Relaxed structures from a DFT study of the reaction N-H* + AlMe2(OiPr) → N-AlMe(OiPr)* + CH4 (first ligand exchange) on β-Si3N4(0001) with 6.0 NH2 and 6.0 NH per nm²

They can include metastable forms and reference structures, such as a clean host or a free molecule. Learned potentials proposed many of the starting structures, and made any amorphous part.

A slab (AlC4H54N69OSi45), relaxed in r2SCAN+rVV10 with the first 60 atoms held:
174
Lattice="13.1581 0 0 -6.5791 11.3953 0 0 0 27.5" pbc="T T F"
H 10.907 0.976 6
H 6.859 1.361 6
H 1.971 1.461 6
H 4.328 4.775 6
H 0.28 5.159 6
H 8.55 5.26 6
H -2.251 8.573 6
H 6.859 8.958 6
H 1.971 9.058 6
H 4.546 1.866 6.36
H -0.657 2.727 6.36
H 9.269 3.005 6.359
H -2.033 5.664 6.36
H 5.922 6.525 6.36
H 2.689 6.803 6.359
H 4.546 9.463 6.36
H -0.657 10.323 6.36
H -3.89 10.602 6.359
N 8.772 0 7.197
Si 10.487 0.212 7.197
Si 7.731 1.379 7.197
Si 1.52 2.207 7.197
N -0.203 2.392 7.197
N 4.609 2.426 7.197
N 8.752 2.779 7.197
N 2.193 3.798 7.197
Si 3.908 4.011 7.197
Si 1.152 5.177 7.197
Si 8.099 6.006 7.197
N -1.97 6.225 7.197
N 6.376 6.191 7.197
N 2.173 6.577 7.197
N -4.386 7.597 7.197
Si -2.672 7.809 7.197
Si 7.731 8.975 7.197
Si 1.52 9.804 7.197
N -0.203 9.989 7.197
N 4.609 10.023 7.197
N -4.406 10.375 7.197
N 4.386 0 8.649
N 10.985 1.02 8.649
N 1.97 1.372 8.649
N 6.783 1.406 8.649
Si 5.059 1.591 8.649
Si -1.152 2.42 8.649
Si 9.251 3.586 8.649
N -2.193 3.799 8.649
N 4.406 4.818 8.649
N 0.203 5.205 8.649
N 8.549 5.171 8.649
Si -1.52 5.389 8.649
Si 5.427 6.218 8.649
Si 2.672 7.384 8.649
N 4.386 7.597 8.649
N -2.173 8.617 8.649
N 1.97 8.969 8.649
N 6.782 9.003 8.649
Si 5.059 9.188 8.649
Si -1.152 10.017 8.649
Si -3.908 11.183 8.649
N 8.774 0.002 10.125
Si 10.498 0.2 10.097
Si 7.743 1.393 10.099
Si 1.508 2.208 10.1
N -0.215 2.4 10.088
N 4.615 2.407 10.092
N 8.756 2.801 10.096
N 2.192 3.798 10.126
Si 3.914 3.998 10.103
Si 1.157 5.186 10.101
Si 8.085 6.01 10.103
N -1.963 6.216 10.094
N 6.361 6.194 10.099
N 2.183 6.586 10.092
N -4.389 7.603 10.141
Si -2.667 7.8 10.105
Si 7.729 8.99 10.107
Si 1.511 9.808 10.091
N -0.216 9.977 10.098
N 4.612 10.006 10.102
N -4.399 10.387 10.097
N 10.994 1.012 11.535
N 1.962 1.373 11.55
N 6.798 1.407 11.55
Si 5.08 1.566 11.542
Si -1.162 2.417 11.546
Si 2.681 7.393 11.543
N 1.974 8.971 11.537
Si 9.244 3.614 11.559
N -2.192 3.808 11.648
N 4.411 4.794 11.557
N 0.218 5.241 11.56
N 8.532 5.192 11.562
Si -1.505 5.397 11.561
Si 5.416 6.2 11.561
N -2.171 8.595 11.569
N 6.78 9.026 11.565
Si 5.05 9.209 11.596
Si -1.146 9.987 11.57
Si -3.905 11.196 11.556
N 4.39 7.595 11.657
N -2.181 11.372 11.653
N -0.134 2.446 12.911
N 4.569 2.414 12.918
N 8.746 2.741 12.939
N 6.421 6.23 12.943
N -2.034 6.258 12.945
N 2.191 6.529 12.943
N -4.411 10.332 12.947
Si 10.51 0.223 13.004
Si 7.727 1.375 13.013
Si 1.556 2.22 13.008
Si 3.917 3.982 13.024
Si 1.156 5.161 13.017
Si 8.107 6.012 13.032
Si -2.698 7.829 13.033
Si 7.707 8.979 13.013
Si 1.592 9.835 12.975
N -0.116 9.988 12.955
N 4.537 10.027 12.994
N 2.206 3.81 13.147
N 8.792 0.023 13.167
N 8.744 7.614 13.222
H 4.159 1.79 13.611
H 9.534 2.64 13.585
H -0.465 3.133 13.588
H -2.453 5.617 13.619
H 2.929 6.543 13.642
H -3.642 10.264 13.615
H -0.439 10.696 13.617
H 5.939 6.62 13.753
N 10.939 1.248 14.327
N 6.731 1.269 14.424
N 2.123 1.418 14.422
H 11.916 1.495 14.395
N 0.164 5.093 14.425
N 8.698 5.168 14.414
H 1.894 8.007 14.417
N -2.257 8.746 14.43
N 2.224 8.969 14.395
H 8.444 4.198 14.524
N 4.503 4.587 14.512
H 5.517 4.559 14.512
N 6.675 9.168 14.474
H 1.881 0.46 14.611
H 6.034 1.984 14.572
H -0.517 5.826 14.565
H -1.278 8.961 14.556
Al 4.397 9.118 14.634
H 6.715 10.157 14.716
H 4.258 5.531 14.797
H 10.586 0.957 15.224
O 4.55 7.411 15.165
H 1.901 9.431 15.242
H 7.246 1.079 15.274
H 2.215 1.98 15.255
H 0.652 4.864 15.279
H 8.685 5.667 15.29
H -2.685 8.44 15.292
H 7.093 8.667 15.254
H 6.94 6.615 16.019
H 3.319 10.947 16.153
C 4.153 10.245 16.275
H 5.897 5.251 16.441
C 4.924 7.206 16.529
H 5.009 10.838 16.615
C 6.132 6.289 16.677
H 3.416 5.716 16.915
H 5.221 8.167 16.967
H 3.859 9.622 17.128
H 2.891 7.379 17.239
C 3.729 6.684 17.315
H 6.497 6.326 17.707
H 3.976 6.555 18.371

A slab (AlC4H54N69OSi45), relaxed in r2SCAN+rVV10 with the first 60 atoms held:
174
Lattice="13.1581 0 0 -6.5791 11.3953 0 0 0 27.5" pbc="T T F"
H 10.907 0.976 6
H 6.859 1.361 6
H 1.971 1.461 6
H 4.328 4.775 6
H 0.28 5.159 6
H 8.55 5.26 6
H -2.251 8.573 6
H 6.859 8.958 6
H 1.971 9.058 6
H 4.546 1.866 6.36
H -0.657 2.727 6.36
H 9.269 3.005 6.359
H -2.033 5.664 6.36
H 5.922 6.525 6.36
H 2.689 6.803 6.359
H 4.546 9.463 6.36
H -0.657 10.323 6.36
H -3.89 10.602 6.359
N 8.772 0 7.197
Si 10.487 0.212 7.197
Si 7.731 1.379 7.197
Si 1.52 2.207 7.197
N -0.203 2.392 7.197
N 4.609 2.426 7.197
N 8.752 2.779 7.197
N 2.193 3.798 7.197
Si 3.908 4.011 7.197
Si 1.152 5.177 7.197
Si 8.099 6.006 7.197
N -1.97 6.225 7.197
N 6.376 6.191 7.197
N 2.173 6.577 7.197
N -4.386 7.597 7.197
Si -2.672 7.809 7.197
Si 7.731 8.975 7.197
Si 1.52 9.804 7.197
N -0.203 9.989 7.197
N 4.609 10.023 7.197
N -4.406 10.375 7.197
N 4.386 0 8.649
N 10.985 1.02 8.649
N 1.97 1.372 8.649
N 6.783 1.406 8.649
Si 5.059 1.591 8.649
Si -1.152 2.42 8.649
Si 9.251 3.586 8.649
N -2.193 3.799 8.649
N 4.406 4.818 8.649
N 0.203 5.205 8.649
N 8.549 5.171 8.649
Si -1.52 5.389 8.649
Si 5.427 6.218 8.649
Si 2.672 7.384 8.649
N 4.386 7.597 8.649
N -2.173 8.617 8.649
N 1.97 8.969 8.649
N 6.782 9.003 8.649
Si 5.059 9.188 8.649
Si -1.152 10.017 8.649
Si -3.908 11.183 8.649
N 8.773 -0.001 10.119
Si 10.493 0.195 10.098
Si 7.738 1.384 10.094
Si 1.503 2.21 10.1
N -0.222 2.4 10.09
N 4.613 2.411 10.095
N 8.746 2.796 10.099
N 2.193 3.799 10.132
Si 3.915 4 10.103
Si 1.158 5.188 10.1
Si 8.088 6.007 10.105
N -1.964 6.213 10.096
N 6.364 6.189 10.094
N 2.188 6.58 10.087
N -4.38 7.597 10.139
Si -2.658 7.805 10.106
Si 7.741 8.985 10.104
Si 1.504 9.803 10.095
N -0.219 9.996 10.103
N 4.628 10.009 10.097
N -4.395 10.387 10.098
N 10.983 1.006 11.545
N 6.785 1.403 11.543
Si -1.188 2.418 11.538
Si 2.677 7.396 11.542
N 1.966 8.964 11.526
N 1.944 1.378 11.555
Si 5.067 1.582 11.552
Si 9.216 3.595 11.572
N 4.429 4.788 11.562
N 0.207 5.214 11.551
N 8.525 5.181 11.569
Si -1.512 5.38 11.554
Si 5.425 6.204 11.56
N 4.396 7.592 11.644
N -2.156 8.61 11.562
N 6.809 9.011 11.564
Si 5.086 9.182 11.561
Si -1.12 10.012 11.604
Si -3.909 11.204 11.555
N 10.935 3.801 11.651
N -2.192 11.393 11.663
N -0.19 2.448 12.907
N -2.012 6.249 12.946
N 6.433 6.235 12.945
N 2.193 6.493 12.909
N 4.594 10.047 12.945
N -4.403 10.33 12.939
Si 10.491 0.215 13.008
Si 7.727 1.294 12.981
Si 1.492 2.22 13.004
N 4.564 2.434 12.954
N 8.703 2.707 12.96
Si 3.898 4.015 13.021
Si 1.147 5.15 13.008
Si 8.126 6.023 13.031
Si -2.662 7.826 13.005
Si 7.73 8.97 13.034
Si 1.531 9.773 13
N -0.157 10.03 13.001
N 2.213 11.366 13.137
N 2.195 3.787 13.171
N -4.361 7.616 13.211
H 4.097 1.798 13.6
H 9.479 2.635 13.622
H -0.531 3.1 13.61
H -2.466 5.619 13.609
H 2.954 6.439 13.586
H 6.082 6.909 13.624
H 4.099 9.429 13.599
H -3.788 10.51 13.725
N 2.234 8.931 14.336
N 6.699 1.13 14.424
N 10.897 1.134 14.418
N 1.925 1.399 14.434
N 4.336 4.922 14.423
N 0.153 5.076 14.419
N 8.7 5.185 14.429
H 1.955 7.959 14.387
N 6.744 8.901 14.443
H 6.026 1.888 14.509
H -0.562 5.777 14.537
N -2.018 8.639 14.465
H 1.536 0.493 14.635
H 11.873 1.349 14.561
H 8.399 4.23 14.556
H 5.312 5.137 14.561
H 6.018 9.592 14.564
H -1.17 8.142 14.734
Al -0.874 10.595 14.656
H -2.671 8.538 15.237
H 1.911 9.39 15.185
H 10.481 0.766 15.264
H 7.28 1.112 15.26
H 2.042 1.948 15.27
H 3.891 4.633 15.283
H 0.64 4.885 15.283
H 8.652 5.71 15.291
H 7.202 8.661 15.309
H 4.083 1.066 15.653
H -3.354 10.939 15.701
C -2.357 11.383 15.731
O 0.236 10.047 15.927
H 0.289 7.422 16.365
H -1.986 11.204 16.749
C -0.063 9.42 17.144
C 0.595 8.043 17.211
H 1.684 8.141 17.17
H -1.154 9.274 17.245
H 0.33 7.523 18.134
H 1.476 10.463 18.224
C 0.398 10.298 18.301
H -0.099 11.269 18.261
H 0.185 9.837 19.268

A slab (AlC4H54N69OSi45), relaxed in r2SCAN+rVV10 with the first 60 atoms held:
174
Lattice="13.1581 0 0 -6.5791 11.3953 0 0 0 27.5" pbc="T T F"
H 10.907 0.976 6
H 6.859 1.361 6
H 1.971 1.461 6
H 4.328 4.775 6
H 0.28 5.159 6
H 8.55 5.26 6
H -2.251 8.573 6
H 6.859 8.958 6
H 1.971 9.058 6
H 4.546 1.866 6.36
H -0.657 2.727 6.36
H 9.268 3.005 6.359
H -2.033 5.664 6.36
H 5.922 6.525 6.36
H 2.69 6.803 6.359
H 4.546 9.463 6.36
H -0.657 10.323 6.36
H -3.89 10.602 6.359
N 8.772 0 7.197
Si 10.487 0.212 7.197
Si 7.731 1.378 7.197
Si 1.52 2.207 7.197
N -0.203 2.392 7.197
N 4.609 2.426 7.197
N 8.752 2.779 7.197
N 2.193 3.798 7.197
Si 3.908 4.011 7.197
Si 1.152 5.177 7.197
Si 8.099 6.006 7.197
N -1.97 6.225 7.197
N 6.376 6.19 7.197
N 2.173 6.577 7.197
N -4.386 7.597 7.197
Si -2.672 7.809 7.197
Si 7.731 8.975 7.197
Si 1.52 9.804 7.197
N -0.203 9.989 7.197
N 4.609 10.023 7.197
N -4.406 10.375 7.197
N 4.386 0 8.649
N 10.985 1.02 8.649
N 1.97 1.372 8.649
N 6.782 1.406 8.649
Si 5.059 1.591 8.649
Si -1.152 2.42 8.649
Si 9.251 3.586 8.649
N -2.193 3.798 8.649
N 4.406 4.818 8.649
N 0.203 5.205 8.649
N 8.549 5.171 8.649
Si -1.52 5.39 8.649
Si 5.427 6.218 8.649
Si 2.672 7.384 8.649
N 4.386 7.597 8.649
N -2.173 8.617 8.649
N 1.97 8.969 8.649
N 6.782 9.003 8.649
Si 5.059 9.188 8.649
Si -1.152 10.017 8.649
Si -3.908 11.183 8.649
Si 10.495 0.197 10.098
Si 7.74 1.384 10.093
Si 1.505 2.209 10.104
N -0.222 2.402 10.092
N 4.616 2.412 10.099
N 8.751 2.795 10.099
N 2.192 3.799 10.127
Si 3.912 3.999 10.103
Si 1.157 5.186 10.102
Si 8.084 6.005 10.104
N -1.961 6.215 10.099
N 6.36 6.186 10.097
N 2.185 6.582 10.089
N -4.381 7.594 10.133
Si -2.661 7.803 10.1
Si 7.741 8.984 10.101
Si 1.507 9.802 10.096
N -0.216 9.997 10.1
N 4.624 10.009 10.096
N -4.395 10.385 10.097
N 2.196 11.394 10.121
N 10.985 1.012 11.545
N 6.791 1.396 11.546
Si -1.183 2.427 11.541
Si 2.67 7.392 11.549
N -2.164 8.618 11.548
N 1.965 8.965 11.532
N 1.948 1.378 11.557
Si 5.071 1.583 11.556
Si 9.223 3.598 11.57
N 4.42 4.784 11.563
N 0.21 5.212 11.556
N 8.523 5.177 11.566
Si -1.506 5.396 11.567
Si 5.417 6.197 11.562
N 4.39 7.589 11.649
N 6.803 9.002 11.556
Si 5.083 9.176 11.555
Si -1.125 10.014 11.592
Si -3.909 11.202 11.555
N 4.39 0 11.66
N 10.94 3.814 11.659
N -0.197 2.446 12.918
N 6.423 6.22 12.948
N 2.176 6.498 12.921
N 4.603 10.049 12.941
N -4.389 10.303 12.925
Si 10.501 0.218 13.006
Si 7.74 1.297 12.979
Si 1.483 2.199 13.028
N 4.588 2.439 12.963
N 8.714 2.708 12.957
Si 3.895 4.009 13.026
Si 1.15 5.136 13.015
Si 8.115 6.011 13.028
N -1.996 6.287 12.959
Si -2.692 7.849 12.987
Si 7.721 8.965 13.024
Si 1.526 9.781 12.998
N -0.16 10.027 12.992
N 2.222 11.363 13.141
N 2.197 3.768 13.163
N -4.383 7.604 13.19
H 9.489 2.639 13.62
H -0.527 3.121 13.606
H -2.437 5.655 13.629
H 2.937 6.449 13.6
H 6.074 6.894 13.628
H 4.116 9.423 13.59
H 4.29 1.79 13.692
H -3.873 10.568 13.758
N 2.223 8.945 14.344
N 6.753 1.125 14.446
N 10.898 1.132 14.421
N 4.313 4.939 14.419
N 0.164 5.048 14.427
N 8.699 5.184 14.428
N -2.13 8.736 14.445
N 6.744 8.908 14.442
H 1.06 0.529 14.498
N 1.673 1.337 14.497
H 1.919 7.993 14.488
H 11.862 1.398 14.563
H 6.08 1.878 14.555
H 8.403 4.228 14.56
H 5.289 5.151 14.569
H -0.502 5.775 14.625
H 6.027 9.607 14.566
Al -0.922 10.557 14.626
H 2.598 0.991 14.739
H -1.412 8.162 14.883
O 4.242 0.154 15.135
H -2.887 8.793 15.121
H 2.16 9.463 15.209
H 10.493 0.768 15.273
H 7.373 1.141 15.252
H 3.86 4.644 15.271
H 0.611 4.688 15.258
H 8.645 5.712 15.287
H 7.214 8.678 15.305
H 4.818 2.657 16.043
H 0.323 8.817 16.144
H 3.066 2.425 16.195
C -0.066 9.831 16.285
C 4.237 0.613 16.491
C 4.038 2.122 16.59
H 0.762 10.413 16.71
H 2.182 0.065 16.859
H 5.21 0.395 16.95
H -0.808 9.753 17.089
H -3.224 10.181 17.233
C -3.408 11.257 17.277
H 4.097 2.432 17.636
H 3.169 0.162 18.328

A slab (AlC4H54N69OSi45), relaxed in r2SCAN+rVV10 with the first 60 atoms held:
174
Lattice="13.1581 0 0 -6.5791 11.3953 0 0 0 27.5" pbc="T T F"
H 10.907 0.976 6
H 6.859 1.361 6
H 1.971 1.461 6
H 4.328 4.775 6
H 0.28 5.159 6
H 8.55 5.26 6
H -2.251 8.573 6
H 6.859 8.958 6
H 1.971 9.058 6
H 4.546 1.866 6.36
H -0.657 2.727 6.36
H 9.269 3.005 6.359
H -2.033 5.664 6.36
H 5.922 6.525 6.36
H 2.689 6.803 6.359
H 4.546 9.463 6.36
H -0.657 10.323 6.36
H -3.89 10.602 6.359
N 8.772 0 7.197
Si 10.487 0.212 7.197
Si 7.731 1.379 7.197
Si 1.52 2.207 7.197
N -0.203 2.392 7.197
N 4.609 2.426 7.197
N 8.752 2.779 7.197
N 2.193 3.798 7.197
Si 3.908 4.011 7.197
Si 1.152 5.177 7.197
Si 8.099 6.006 7.197
N -1.97 6.225 7.197
N 6.376 6.191 7.197
N 2.173 6.577 7.197
N -4.386 7.597 7.197
Si -2.672 7.809 7.197
Si 7.731 8.975 7.197
Si 1.52 9.804 7.197
N -0.203 9.989 7.197
N 4.609 10.023 7.197
N -4.406 10.375 7.197
N 4.386 0 8.649
N 10.985 1.02 8.649
N 1.97 1.372 8.649
N 6.783 1.406 8.649
Si 5.059 1.591 8.649
Si -1.152 2.42 8.649
Si 9.251 3.586 8.649
N -2.193 3.799 8.649
N 4.406 4.818 8.649
N 0.203 5.205 8.649
N 8.549 5.171 8.649
Si -1.52 5.389 8.649
Si 5.427 6.218 8.649
Si 2.672 7.384 8.649
N 4.386 7.597 8.649
N -2.173 8.617 8.649
N 1.97 8.969 8.649
N 6.782 9.003 8.649
Si 5.059 9.188 8.649
Si -1.152 10.017 8.649
Si -3.908 11.183 8.649
Si 10.491 0.2 10.099
Si 7.738 1.389 10.102
Si 1.506 2.208 10.102
N -0.218 2.394 10.094
N 4.616 2.413 10.095
N 8.76 2.792 10.094
N 2.193 3.799 10.13
Si 3.914 3.999 10.102
Si 1.159 5.189 10.102
Si 8.085 6.006 10.102
N -1.961 6.212 10.095
N 6.36 6.19 10.095
N 2.182 6.59 10.095
N -4.386 7.597 10.132
Si -2.665 7.797 10.102
Si 7.739 8.987 10.101
Si 1.506 9.803 10.104
N -0.219 9.987 10.094
N 4.617 10.009 10.094
N -4.399 10.389 10.094
N 2.192 11.393 10.125
N 10.992 1.003 11.548
N 4.384 0.001 11.646
N 1.952 1.377 11.558
N 6.794 1.421 11.554
Si 5.077 1.587 11.557
Si -1.163 2.408 11.555
Si 9.245 3.601 11.557
N -2.193 3.799 11.649
N 4.411 4.8 11.558
N 0.217 5.222 11.559
N 8.531 5.176 11.557
Si -1.505 5.385 11.557
Si 5.417 6.205 11.557
Si 2.667 7.4 11.556
N -2.17 8.6 11.556
N 1.948 8.97 11.562
N 6.796 9.015 11.556
Si 5.076 9.184 11.553
Si -1.165 10.007 11.554
Si -3.912 11.199 11.555
N 4.387 7.597 11.652
N -0.159 2.417 12.937
N 4.572 2.451 12.944
N 8.748 2.729 12.939
N 6.422 6.22 12.94
N -2.019 6.25 12.938
N 2.189 6.516 12.944
N -0.162 10.024 12.933
N 4.565 10.055 12.933
N -4.403 10.32 12.937
Si 10.474 0.235 13.012
Si 7.722 1.363 13.019
Si 1.534 2.207 13.022
Si 3.9 4.019 13.02
Si 1.145 5.157 13.021
Si 8.117 6.005 13.022
Si -2.682 7.824 13.019
Si 7.725 8.959 13.017
Si 1.532 9.816 13.025
N 8.773 0.003 13.15
N 2.194 3.795 13.185
N 8.771 7.596 13.188
H 4.173 1.819 13.637
H 9.505 2.676 13.621
H -0.511 3.075 13.631
H -2.433 5.618 13.622
H 2.971 6.421 13.594
H 6.08 6.895 13.622
H 4.181 9.418 13.625
H -3.644 10.273 13.617
H -0.501 10.701 13.617
H 1.83 7.976 14.342
N 10.888 1.124 14.428
N 6.754 1.263 14.445
N 2.087 1.372 14.432
N 4.335 4.931 14.427
N 0.146 5.097 14.43
N 8.673 5.171 14.43
N -2.237 8.726 14.426
N 6.721 8.905 14.431
H 1.785 0.414 14.542
H -1.255 8.931 14.545
N 1.984 8.979 14.464
H 11.862 1.304 14.618
H 6.113 2.017 14.644
H 8.367 4.215 14.552
H 5.318 5.128 14.557
H -0.518 5.848 14.558
H 6.091 9.685 14.559
H 10.378 0.799 15.243
H 7.298 0.998 15.259
H 1.974 1.892 15.292
H 3.913 4.59 15.28
H 0.647 4.9 15.285
H 8.597 5.697 15.29
H -2.655 8.393 15.283
H 7.233 8.709 15.28
Al 2.188 9.501 16.142
O 2.388 11.167 16.493
H 9.207 2.362 16.899
H 2.356 7.21 17.249
H 11.26 0.898 17.37
H 7.614 1.835 17.464
C 2.179 8.226 17.612
C 8.682 1.818 17.688
C 9.195 0.389 17.755
C 10.675 0.34 18.105
H 1.213 8.218 18.126
H 4.455 10.704 18.118
H 2.934 8.445 18.371
H 2.057 11.242 18.533
H 8.843 2.337 18.635
H 10.856 0.776 19.089
